Relaxed structures from a DFT study of tBuCOOH adsorbed on bare θ-TaN(0001), ending in Ta

They can include metastable forms and reference structures, such as a clean host or a free molecule. Learned potentials proposed many of the starting structures, and made any amorphous part.

A slab (C5H10N36O2Ta48), relaxed in r2SCAN+rVV10 with the first 36 atoms held:
101
Lattice="10.1499 0 0 -5.0749 8.79 0 0 0 30" pbc="T T F"
Ta 0 0 5
Ta 5.075 0 5
Ta 2.537 1.465 5
Ta 7.612 1.465 5
Ta 0 2.93 5
Ta 5.075 2.93 5
Ta -2.537 4.395 5
Ta 2.537 4.395 5
Ta 0 5.86 5
Ta 5.075 5.86 5
Ta -2.537 7.325 5
Ta 2.537 7.325 5
N 3.383 0 6.44
N 8.458 0 6.44
N 0.846 1.465 6.44
N 5.921 1.465 6.44
N -1.692 2.93 6.44
N 3.383 2.93 6.44
N 0.846 4.395 6.44
N 5.921 4.395 6.44
N -1.692 5.86 6.44
N 3.383 5.86 6.44
N -4.229 7.325 6.44
N 0.846 7.325 6.44
Ta 0 0 7.88
Ta 5.075 0 7.88
Ta 2.537 1.465 7.88
Ta 7.612 1.465 7.88
Ta 0 2.93 7.88
Ta 5.075 2.93 7.88
Ta -2.537 4.395 7.88
Ta 2.537 4.395 7.88
Ta 0 5.86 7.88
Ta 5.075 5.86 7.88
Ta -2.537 7.325 7.88
Ta 2.537 7.325 7.88
N 3.382 0.001 9.327
N 8.458 0 9.321
N 0.848 1.464 9.324
N 5.918 1.465 9.324
N 3.381 2.925 9.326
N 8.456 2.931 9.32
N 0.847 4.394 9.322
N 5.917 4.394 9.323
N -1.692 5.861 9.32
N 3.385 5.858 9.323
N 0.847 7.325 9.322
N 5.92 7.324 9.325
Ta 0.001 0.003 10.767
Ta 2.535 1.46 10.785
Ta 7.61 1.468 10.763
Ta -0.002 2.932 10.763
Ta 5.069 2.927 10.771
Ta 2.538 4.392 10.768
Ta 7.606 4.399 10.762
Ta 0.004 5.861 10.764
Ta 5.076 5.859 10.774
Ta -2.536 7.324 10.766
Ta 2.545 7.324 10.766
Ta -0.002 8.788 10.772
N 8.455 0.005 12.176
N 0.832 1.472 12.18
N 5.918 1.458 12.181
N 3.375 2.924 12.196
N 8.446 2.935 12.172
N 0.843 4.398 12.173
N 5.906 4.392 12.185
N -1.678 5.852 12.17
N 3.389 5.852 12.191
N 0.858 7.321 12.179
N 5.919 7.324 12.199
N -1.689 8.781 12.195
Ta 10.105 0.044 13.628
Ta 7.603 1.468 13.641
Ta -0.033 2.935 13.631
Ta 5.07 2.948 13.648
Ta 2.539 4.392 13.642
Ta 7.619 4.375 13.624
Ta 0.015 5.839 13.639
Ta 2.521 7.318 13.635
Ta 2.504 1.496 13.728
Ta 5.075 5.861 13.67
Ta -2.503 7.296 13.661
Ta 0.046 8.789 13.652
O -4.22 7.495 15.009
C -2.93 7.924 15.718
O 2.137 0.566 15.757
H 1.427 0.929 16.317
H -2.299 5.348 16.451
H 6.115 5.543 16.758
H -0.681 7.199 17.023
C -3.038 5.827 17.101
C -2.846 7.342 17.118
C -1.444 7.67 17.648
H 5.229 7.84 17.593
H -1.258 8.745 17.661
C -3.923 7.971 18.019
H -2.902 5.436 18.112
H 1.328 0.244 18.204
H -1.339 7.289 18.666
H -3.909 7.483 18.994

A slab (C5H10N36O2Ta48), relaxed in r2SCAN+rVV10 with the first 36 atoms held:
101
Lattice="10.1499 0 0 -5.0749 8.79 0 0 0 30" pbc="T T F"
Ta 0 0 5
Ta 5.075 0 5
Ta 2.537 1.465 5
Ta 7.612 1.465 5
Ta 0 2.93 5
Ta 5.075 2.93 5
Ta -2.537 4.395 5
Ta 2.537 4.395 5
Ta 0 5.86 5
Ta 5.075 5.86 5
Ta -2.537 7.325 5
Ta 2.537 7.325 5
N 3.383 0 6.44
N 8.458 0 6.44
N 0.846 1.465 6.44
N 5.921 1.465 6.44
N -1.692 2.93 6.44
N 3.383 2.93 6.44
N 0.846 4.395 6.44
N 5.921 4.395 6.44
N -1.692 5.86 6.44
N 3.383 5.86 6.44
N -4.229 7.325 6.44
N 0.846 7.325 6.44
Ta 0 0 7.88
Ta 5.075 0 7.88
Ta 2.537 1.465 7.88
Ta 7.612 1.465 7.88
Ta 0 2.93 7.88
Ta 5.075 2.93 7.88
Ta -2.537 4.395 7.88
Ta 2.537 4.395 7.88
Ta 0 5.86 7.88
Ta 5.075 5.86 7.88
Ta -2.537 7.325 7.88
Ta 2.537 7.325 7.88
N 0.846 1.467 9.319
N 5.917 1.462 9.321
N 3.382 2.93 9.324
N 8.456 2.931 9.32
N 0.847 4.398 9.321
N 5.92 4.396 9.326
N -1.693 5.86 9.328
N 3.388 5.859 9.326
N -4.228 7.322 9.326
N 0.846 7.323 9.323
N -1.694 8.786 9.324
N 3.382 8.788 9.321
Ta -0.001 0.004 10.761
Ta 2.536 1.466 10.765
Ta 7.607 1.463 10.76
Ta -0.001 2.938 10.76
Ta 5.075 2.928 10.768
Ta 2.543 4.397 10.769
Ta 7.612 4.393 10.769
Ta 0 5.86 10.772
Ta 5.082 5.86 10.784
Ta -2.541 7.324 10.778
Ta 2.54 7.323 10.769
Ta -0.004 8.781 10.767
N 8.451 0.005 12.169
N 0.839 1.481 12.17
N 5.912 1.453 12.179
N 3.386 2.927 12.179
N 8.455 2.917 12.166
N 0.857 4.406 12.186
N 5.923 4.388 12.193
N -1.696 5.856 12.206
N 3.397 5.86 12.198
N -4.236 7.341 12.184
N 0.853 7.315 12.19
N -1.702 8.787 12.19
Ta 5.076 0.016 13.632
Ta -0.036 0.062 13.623
Ta 2.525 1.462 13.645
Ta 7.607 1.47 13.629
Ta 0.009 2.916 13.62
Ta 5.048 2.908 13.642
Ta 2.55 4.402 13.643
Ta 2.547 7.331 13.647
Ta 7.604 4.363 13.676
Ta 0.025 5.853 13.659
Ta 5.066 5.871 13.706
Ta -2.569 7.374 13.67
O -1.598 5.981 15.016
O 6.366 6.34 15.525
C -2.741 5.311 15.67
H -3.885 6.946 16.281
H -1.354 3.195 16.654
H -0.356 4.631 16.928
H 6.308 3.274 17.066
C -2.501 4.979 17.128
C -1.254 4.103 17.255
H 5.5 4.781 17.513
H -1.504 6.885 17.524
C 6.423 4.206 17.625
C -2.296 6.264 17.949
H -3.207 6.867 18.042
H -1.124 3.814 18.3
H 6.547 3.964 18.682
H -2.01 5.999 18.968

A slab (C5H10N36O2Ta48), relaxed in r2SCAN+rVV10 with the first 36 atoms held:
101
Lattice="10.1499 0 0 -5.0749 8.79 0 0 0 30" pbc="T T F"
Ta 0 0 5
Ta 5.075 0 5
Ta 2.537 1.465 5
Ta 7.612 1.465 5
Ta 0 2.93 5
Ta 5.075 2.93 5
Ta -2.537 4.395 5
Ta 2.537 4.395 5
Ta 0 5.86 5
Ta 5.075 5.86 5
Ta -2.537 7.325 5
Ta 2.537 7.325 5
N 3.383 0 6.44
N 8.458 0 6.44
N 0.846 1.465 6.44
N 5.921 1.465 6.44
N -1.692 2.93 6.44
N 3.383 2.93 6.44
N 0.846 4.395 6.44
N 5.921 4.395 6.44
N -1.692 5.86 6.44
N 3.383 5.86 6.44
N -4.229 7.325 6.44
N 0.846 7.325 6.44
Ta 0 0 7.88
Ta 5.075 0 7.88
Ta 2.537 1.465 7.88
Ta 7.612 1.465 7.88
Ta 0 2.93 7.88
Ta 5.075 2.93 7.88
Ta -2.537 4.395 7.88
Ta 2.537 4.395 7.88
Ta 0 5.86 7.88
Ta 5.075 5.86 7.88
Ta -2.537 7.325 7.88
Ta 2.537 7.325 7.88
N 3.382 -0.001 9.322
N 8.457 0 9.322
N 0.845 1.467 9.324
N 5.92 1.467 9.323
N -1.687 2.93 9.326
N 3.383 2.93 9.325
N 0.844 4.393 9.327
N 5.922 4.391 9.322
N -1.691 5.857 9.324
N 3.381 5.859 9.319
N 0.843 7.326 9.322
N 5.92 7.322 9.32
Ta 5.072 0.007 10.767
Ta 2.534 1.464 10.768
Ta 7.614 1.467 10.768
Ta 0.005 2.93 10.786
Ta 5.075 2.931 10.773
Ta -2.532 4.391 10.771
Ta 2.537 4.396 10.767
Ta 0.003 5.859 10.772
Ta 5.074 5.853 10.761
Ta -2.539 7.321 10.763
Ta 2.533 7.328 10.763
Ta 5.073 8.786 10.763
N 0.844 1.448 12.18
N 5.925 1.473 12.192
N -1.683 2.924 12.197
N 3.383 2.928 12.198
N 0.852 4.401 12.195
N 5.929 4.382 12.184
N -1.686 5.858 12.18
N 3.382 5.876 12.17
N 0.839 7.335 12.18
N 5.921 7.311 12.172
N -1.698 8.783 12.176
N 3.378 8.786 12.173
Ta 2.519 1.406 13.631
Ta 7.609 1.464 13.642
Ta 7.598 4.378 13.648
Ta 5.088 5.873 13.623
Ta -2.541 7.311 13.64
Ta 2.543 7.347 13.636
Ta 0.005 8.774 13.635
Ta 5.082 8.761 13.632
Ta -0.008 2.889 13.729
Ta 5.077 2.928 13.667
Ta 2.549 4.439 13.663
Ta -0.027 5.895 13.65
O 3.221 2.845 15.011
C 2.213 3.746 15.72
O 0.972 3.024 15.756
H 1.012 2.225 16.31
H 4.13 5.574 16.474
H 4.825 3.968 16.764
H 1.72 6.048 17.044
C 2.673 4.098 17.124
C 4.082 4.687 17.114
H 3.274 2.046 17.58
H 0.663 4.772 17.667
C 1.689 5.145 17.661
C 2.664 2.843 18.014
H 4.351 4.989 18.129
H 1.654 2.463 18.197
H 1.965 5.416 18.682
H 3.081 3.09 18.991

A slab (C5H10N36O2Ta48), relaxed in r2SCAN+rVV10 with the first 36 atoms held:
101
Lattice="10.1499 0 0 -5.0749 8.79 0 0 0 30" pbc="T T F"
Ta 0 0 5
Ta 5.075 0 5
Ta 2.537 1.465 5
Ta 7.612 1.465 5
Ta 0 2.93 5
Ta 5.075 2.93 5
Ta -2.537 4.395 5
Ta 2.537 4.395 5
Ta 0 5.86 5
Ta 5.075 5.86 5
Ta -2.537 7.325 5
Ta 2.537 7.325 5
N 3.383 0 6.44
N 8.458 0 6.44
N 0.846 1.465 6.44
N 5.921 1.465 6.44
N -1.692 2.93 6.44
N 3.383 2.93 6.44
N 0.846 4.395 6.44
N 5.921 4.395 6.44
N -1.692 5.86 6.44
N 3.383 5.86 6.44
N -4.229 7.325 6.44
N 0.846 7.325 6.44
Ta 0 0 7.88
Ta 5.075 0 7.88
Ta 2.537 1.465 7.88
Ta 7.612 1.465 7.88
Ta 0 2.93 7.88
Ta 5.075 2.93 7.88
Ta -2.537 4.395 7.88
Ta 2.537 4.395 7.88
Ta 0 5.86 7.88
Ta 5.075 5.86 7.88
Ta -2.537 7.325 7.88
Ta 2.537 7.325 7.88
N 8.456 0.001 9.322
N 0.848 1.464 9.32
N 5.92 1.463 9.328
N -1.69 2.929 9.321
N 3.385 2.929 9.326
N 0.849 4.395 9.322
N 5.918 4.393 9.324
N -1.693 5.857 9.319
N 3.382 5.86 9.322
N 0.844 7.327 9.323
N 5.918 7.321 9.322
N -1.693 8.788 9.322
Ta 2.537 1.464 10.769
Ta 7.616 1.47 10.774
Ta 0.007 2.933 10.763
Ta 5.076 2.924 10.776
Ta -2.534 4.394 10.765
Ta 2.542 4.397 10.773
Ta 0.001 5.862 10.763
Ta 5.07 5.859 10.769
Ta -2.544 7.319 10.764
Ta 2.535 7.328 10.768
Ta -0.007 8.787 10.776
Ta 5.073 8.788 10.763
N 0.846 1.461 12.176
N 5.93 1.455 12.212
N 3.391 2.926 12.213
N -1.676 2.952 12.164
N 0.849 4.404 12.176
N 5.925 4.392 12.187
N -1.695 5.85 12.177
N 3.375 5.876 12.194
N 0.849 7.314 12.166
N 5.911 7.322 12.175
N -1.725 8.783 12.171
N 3.389 8.783 12.167
Ta 0.016 0.013 13.638
Ta 2.519 1.436 13.632
Ta -0.019 2.934 13.627
Ta 2.502 4.438 13.639
Ta -0.017 5.848 13.641
Ta -2.531 7.343 13.628
Ta 2.535 7.327 13.642
Ta 7.652 1.45 13.66
Ta 5.121 2.91 13.651
Ta 7.606 4.393 13.653
Ta 5.081 5.866 13.662
Ta -0.012 8.753 13.675
O 5.909 4.439 14.836
O 3.347 2.971 14.94
C 6.064 1.179 15.053
H 3.441 2.905 15.901
C 6.193 1.209 16.587
H 8.359 1.43 16.647
H 7.482 2.966 16.711
H 2.003 8.017 16.7
H 0.243 8.017 16.861
H 4.062 1.422 16.976
C 7.471 1.926 17.048
H 4.986 2.983 16.963
C 1.154 8.561 17.124
C 5 1.923 17.242
H 7.542 1.916 18.14
H 1.261 8.566 18.213
H 5.093 1.887 18.331

A slab (C5H10N36O2Ta48), relaxed in rev-vdW-DF2 with the first 36 atoms held:
101
Lattice="10.1844 0 0 -5.0922 8.8199 0 0 0 30.102" pbc="T T F"
Ta 0 0 5.017
Ta 5.092 0 5.017
Ta 2.546 1.47 5.017
Ta 7.638 1.47 5.017
Ta 0 2.94 5.017
Ta 5.092 2.94 5.017
Ta -2.546 4.41 5.017
Ta 2.546 4.41 5.017
Ta 0 5.88 5.017
Ta 5.092 5.88 5.017
Ta -2.546 7.35 5.017
Ta 2.546 7.35 5.017
N 3.394 0 6.462
N 8.487 0 6.462
N 0.849 1.47 6.462
N 5.941 1.47 6.462
N -1.698 2.94 6.462
N 3.395 2.94 6.462
N 0.849 4.41 6.462
N 5.941 4.41 6.462
N -1.698 5.88 6.462
N 3.394 5.88 6.462
N -4.243 7.35 6.462
N 0.849 7.35 6.462
Ta 0 0 7.907
Ta 5.092 0 7.907
Ta 2.546 1.47 7.907
Ta 7.638 1.47 7.907
Ta 0 2.94 7.907
Ta 5.092 2.94 7.907
Ta -2.546 4.41 7.907
Ta 2.546 4.41 7.907
Ta 0 5.88 7.907
Ta 5.092 5.88 7.907
Ta -2.546 7.35 7.907
Ta 2.546 7.35 7.907
N 3.394 0 9.354
N 8.486 0.001 9.354
N 0.847 1.472 9.356
N 5.94 1.472 9.355
N -1.693 2.94 9.358
N 3.395 2.94 9.356
N 0.847 4.408 9.358
N 5.942 4.406 9.355
N -1.697 5.877 9.356
N 3.393 5.879 9.351
N 5.94 7.347 9.352
N 0.847 7.351 9.354
Ta 5.09 0.008 10.804
Ta 2.543 1.469 10.802
Ta 7.64 1.473 10.806
Ta 0.005 2.94 10.82
Ta 5.092 2.941 10.809
Ta -2.542 4.406 10.808
Ta 2.546 4.412 10.801
Ta 0.003 5.88 10.808
Ta 5.091 5.873 10.798
Ta -2.548 7.346 10.8
Ta 2.542 7.353 10.8
Ta 5.091 8.817 10.8
N 0.848 1.455 12.221
N 5.944 1.478 12.235
N -1.686 2.935 12.238
N 3.391 2.94 12.238
N 0.853 4.415 12.238
N 5.946 4.397 12.227
N -1.693 5.878 12.22
N 3.392 5.894 12.213
N 5.94 7.337 12.215
N 0.843 7.36 12.221
N -1.702 8.814 12.218
N 3.389 8.818 12.215
Ta 2.527 1.411 13.67
Ta 7.635 1.469 13.687
Ta 5.092 2.938 13.71
Ta 7.625 4.396 13.691
Ta 2.553 4.451 13.707
Ta -0.027 5.907 13.691
Ta 5.104 5.895 13.667
Ta -2.548 7.338 13.684
Ta 2.551 7.369 13.68
Ta 0.008 8.802 13.679
Ta 5.098 8.796 13.677
Ta -0.01 2.911 13.765
O 3.257 2.845 15.058
O 0.992 3.023 15.807
C 2.232 3.752 15.777
H 1.03 2.211 16.365
H 4.112 5.634 16.531
H 4.857 4.036 16.806
H 1.666 6.033 17.102
C 2.694 4.107 17.185
C 4.091 4.736 17.171
H 3.379 2.072 17.647
C 1.683 5.131 17.734
H 0.664 4.72 17.771
C 2.724 2.847 18.074
H 1.721 2.418 18.239
H 4.364 5.04 18.193
H 1.975 5.427 18.753
H 3.112 3.109 19.069

A slab (C5H10N36O2Ta48), relaxed in vdW-DF2 with the first 36 atoms held:
101
Lattice="10.427 0 0 -5.2135 9.03 0 0 0 30.819" pbc="T T F"
Ta 0 0 5.137
Ta 5.214 0 5.137
Ta 2.606 1.505 5.137
Ta 7.82 1.505 5.137
Ta 0 3.01 5.137
Ta 5.214 3.01 5.137
Ta -2.606 4.515 5.137
Ta 2.606 4.515 5.137
Ta 0 6.02 5.137
Ta 5.213 6.02 5.137
Ta -2.606 7.525 5.137
Ta 2.606 7.525 5.137
N 3.475 0 6.616
N 8.689 0 6.616
N 0.869 1.505 6.616
N 6.083 1.505 6.616
N -1.738 3.01 6.616
N 3.475 3.01 6.616
N 0.869 4.515 6.616
N 6.083 4.515 6.616
N -1.738 6.02 6.616
N 3.475 6.02 6.616
N -4.345 7.525 6.616
N 0.869 7.525 6.616
Ta 0 0 8.095
Ta 5.214 0 8.095
Ta 2.606 1.505 8.095
Ta 7.82 1.505 8.095
Ta 0 3.01 8.095
Ta 5.214 3.01 8.095
Ta -2.606 4.515 8.095
Ta 2.606 4.515 8.095
Ta 0 6.02 8.095
Ta 5.213 6.02 8.095
Ta -2.606 7.525 8.095
Ta 2.606 7.525 8.095
N 3.474 0.001 9.576
N 0.867 1.504 9.574
N 6.083 1.507 9.573
N -1.736 3.01 9.581
N 3.476 3.011 9.579
N 0.87 4.513 9.576
N 6.083 4.516 9.576
N -1.738 6.018 9.575
N 3.474 6.019 9.585
N 0.869 7.525 9.577
N 6.079 7.522 9.577
N 3.473 9.028 9.578
Ta 5.209 0.003 11.057
Ta 10.422 0 11.062
Ta 2.607 1.503 11.057
Ta 7.824 1.504 11.062
Ta 0.006 3.009 11.063
Ta 5.223 3.011 11.06
Ta -2.604 4.515 11.063
Ta 2.608 4.517 11.07
Ta -0.002 6.017 11.059
Ta 5.214 6.017 11.074
Ta -2.612 7.527 11.057
Ta 2.6 7.525 11.07
N 3.463 0.003 12.504
N 8.682 0.005 12.496
N 0.876 1.496 12.513
N 6.083 1.505 12.502
N -1.732 3.01 12.537
N 3.479 3.003 12.506
N 0.877 4.51 12.506
N 6.097 4.505 12.5
N -1.741 6.025 12.504
N 3.461 6.019 12.547
N -4.344 7.535 12.49
N 0.843 7.525 12.49
Ta 2.588 1.509 14.028
Ta 7.79 1.465 14.016
Ta 0.018 3.006 14
Ta 5.192 2.994 14.015
Ta 7.795 4.553 14.016
Ta 0.006 6.061 13.995
Ta -2.588 7.517 14.011
Ta -5.186 9.007 14.001
Ta 0.023 9.015 13.999
Ta 2.591 4.515 14.057
Ta 5.247 6.033 14.052
Ta 2.6 7.529 14.064
O 3.511 2.969 15.223
O 8.682 3 15.382
C 3.568 6.185 15.448
H 8.689 3.001 16.352
C 3.565 6.121 17.006
H 4.785 4.301 17.214
H 2.199 4.395 17.173
H 5.731 5.801 17.241
H 1.381 5.969 17.228
H 2.742 8.146 17.287
H 4.511 8.087 17.289
C 2.276 5.423 17.537
C 4.793 5.338 17.559
C 3.607 7.558 17.606
H 2.298 5.387 18.631
H 4.773 5.333 18.654
H 3.604 7.508 18.7

A slab (C5H10N36O2Ta48), relaxed in rev-vdW-DF2 with the first 36 atoms held:
101
Lattice="10.1844 0 0 -5.0922 8.8199 0 0 0 30.102" pbc="T T F"
Ta 0 0 5.017
Ta 5.092 0 5.017
Ta 2.546 1.47 5.017
Ta 7.638 1.47 5.017
Ta 0 2.94 5.017
Ta 5.092 2.94 5.017
Ta -2.546 4.41 5.017
Ta 2.546 4.41 5.017
Ta 0 5.88 5.017
Ta 5.092 5.88 5.017
Ta -2.546 7.35 5.017
Ta 2.546 7.35 5.017
N 3.394 0 6.462
N 8.487 0 6.462
N 0.849 1.47 6.462
N 5.941 1.47 6.462
N -1.698 2.94 6.462
N 3.395 2.94 6.462
N 0.849 4.41 6.462
N 5.941 4.41 6.462
N -1.698 5.88 6.462
N 3.394 5.88 6.462
N -4.243 7.35 6.462
N 0.849 7.35 6.462
Ta 0 0 7.907
Ta 5.092 0 7.907
Ta 2.546 1.47 7.907
Ta 7.638 1.47 7.907
Ta 0 2.94 7.907
Ta 5.092 2.94 7.907
Ta -2.546 4.41 7.907
Ta 2.546 4.41 7.907
Ta 0 5.88 7.907
Ta 5.092 5.88 7.907
Ta -2.546 7.35 7.907
Ta 2.546 7.35 7.907
N 8.486 0.002 9.353
N 0.851 1.47 9.352
N 5.94 1.469 9.36
N -1.696 2.939 9.353
N 3.396 2.94 9.357
N 0.852 4.411 9.354
N 5.939 4.408 9.355
N -1.698 5.878 9.351
N 3.393 5.88 9.352
N 5.938 7.347 9.354
N 0.846 7.352 9.355
N -1.698 8.818 9.354
Ta 2.546 1.469 10.805
Ta 7.643 1.475 10.811
Ta 0.007 2.943 10.8
Ta 5.093 2.934 10.812
Ta -2.542 4.409 10.8
Ta 2.551 4.412 10.807
Ta 0.001 5.883 10.8
Ta 5.087 5.879 10.804
Ta -2.552 7.344 10.801
Ta 2.544 7.353 10.803
Ta -0.007 8.818 10.813
Ta 5.091 8.818 10.799
N 0.849 1.467 12.219
N -1.683 2.962 12.207
N 0.852 4.418 12.217
N 5.946 4.409 12.227
N -1.701 5.871 12.219
N 3.388 5.894 12.233
N 0.853 7.339 12.207
N 5.932 7.346 12.217
N -1.727 8.814 12.215
N 3.4 8.812 12.208
N 5.95 1.461 12.255
N 3.4 2.937 12.252
Ta 0.014 0.011 13.682
Ta 2.526 1.442 13.675
Ta 7.672 1.453 13.704
Ta -0.024 2.945 13.672
Ta 5.136 2.922 13.697
Ta 7.632 4.412 13.693
Ta 2.509 4.454 13.679
Ta -0.014 5.869 13.685
Ta 5.099 5.889 13.698
Ta 2.549 7.348 13.679
Ta -2.535 7.371 13.675
Ta -0.007 8.788 13.72
O 5.938 4.463 14.889
O 3.346 2.979 14.991
C 6.058 1.238 15.097
H 3.455 2.913 15.962
C 6.187 1.254 16.636
H 8.369 1.431 16.687
H 1.948 8.065 16.737
H 7.517 2.994 16.77
H 0.176 8.097 16.895
H 5.001 3.056 17.023
H 4.053 1.491 17.06
C 7.485 1.944 17.099
C 1.102 8.627 17.166
C 5.008 1.988 17.307
H 7.562 1.922 18.2
H 1.206 8.621 18.264
H 5.114 1.956 18.403

A slab (C5H10N36O2Ta48), relaxed in vdW-DF2 with the first 36 atoms held:
101
Lattice="10.427 0 0 -5.2135 9.03 0 0 0 30.819" pbc="T T F"
Ta 0 0 5.137
Ta 5.214 0 5.137
Ta 2.606 1.505 5.137
Ta 7.82 1.505 5.137
Ta 0 3.01 5.137
Ta 5.214 3.01 5.137
Ta -2.606 4.515 5.137
Ta 2.606 4.515 5.137
Ta 0 6.02 5.137
Ta 5.213 6.02 5.137
Ta -2.606 7.525 5.137
Ta 2.606 7.525 5.137
N 3.475 0 6.616
N 8.689 0 6.616
N 0.869 1.505 6.616
N 6.083 1.505 6.616
N -1.738 3.01 6.616
N 3.475 3.01 6.616
N 0.869 4.515 6.616
N 6.083 4.515 6.616
N -1.738 6.02 6.616
N 3.475 6.02 6.616
N -4.345 7.525 6.616
N 0.869 7.525 6.616
Ta 0 0 8.095
Ta 5.214 0 8.095
Ta 2.606 1.505 8.095
Ta 7.82 1.505 8.095
Ta 0 3.01 8.095
Ta 5.214 3.01 8.095
Ta -2.606 4.515 8.095
Ta 2.606 4.515 8.095
Ta 0 6.02 8.095
Ta 5.213 6.02 8.095
Ta -2.606 7.525 8.095
Ta 2.606 7.525 8.095
N 8.687 0.002 9.576
N 0.871 1.505 9.574
N 6.081 1.504 9.583
N -1.736 3.009 9.575
N 3.477 3.009 9.58
N 0.873 4.515 9.576
N 6.08 4.512 9.578
N -1.739 6.018 9.573
N 3.474 6.02 9.575
N 0.867 7.528 9.578
N 6.079 7.521 9.576
N -1.739 9.028 9.577
Ta 2.607 1.503 11.063
Ta 7.825 1.512 11.07
Ta 0.009 3.013 11.058
Ta 5.214 3.003 11.071
Ta -2.602 4.514 11.058
Ta 2.613 4.517 11.066
Ta 0.002 6.024 11.057
Ta 5.208 6.018 11.062
Ta -2.614 7.518 11.059
Ta 2.603 7.53 11.062
Ta -0.008 9.029 11.073
Ta 5.21 9.027 11.057
N 0.87 1.498 12.501
N 6.091 1.498 12.549
N -1.719 3.036 12.488
N 3.486 3.004 12.545
N 0.876 4.527 12.5
N 6.087 4.508 12.514
N -1.739 6.009 12.501
N 3.467 6.036 12.519
N 0.87 7.519 12.491
N 6.069 7.518 12.499
N -1.774 9.023 12.497
N 3.479 9.025 12.491
Ta 0.016 0.011 14.012
Ta 2.575 1.466 14.005
Ta 7.86 1.483 14.043
Ta -0.035 3.014 14.001
Ta 5.264 2.991 14.028
Ta -2.605 4.518 14.024
Ta 2.558 4.567 14.011
Ta -0.016 6.011 14.016
Ta 5.224 6.032 14.034
Ta 2.618 7.507 14.012
Ta -2.591 7.556 14.004
Ta -0.005 8.995 14.065
O 6.08 4.565 15.231
O 3.419 3.053 15.35
C 6.265 1.173 15.477
H 3.468 3.021 16.32
C 6.373 1.205 17.035
H 8.55 1.506 17.155
H 7.62 3.013 17.197
H 2.101 8.254 17.172
H 0.34 8.211 17.33
H 4.211 1.378 17.402
H 5.095 2.949 17.428
C 7.635 1.972 17.531
C 1.237 8.781 17.586
C 5.136 1.886 17.693
H 7.679 1.965 18.625
H 1.34 8.797 18.676
H 5.216 1.835 18.782
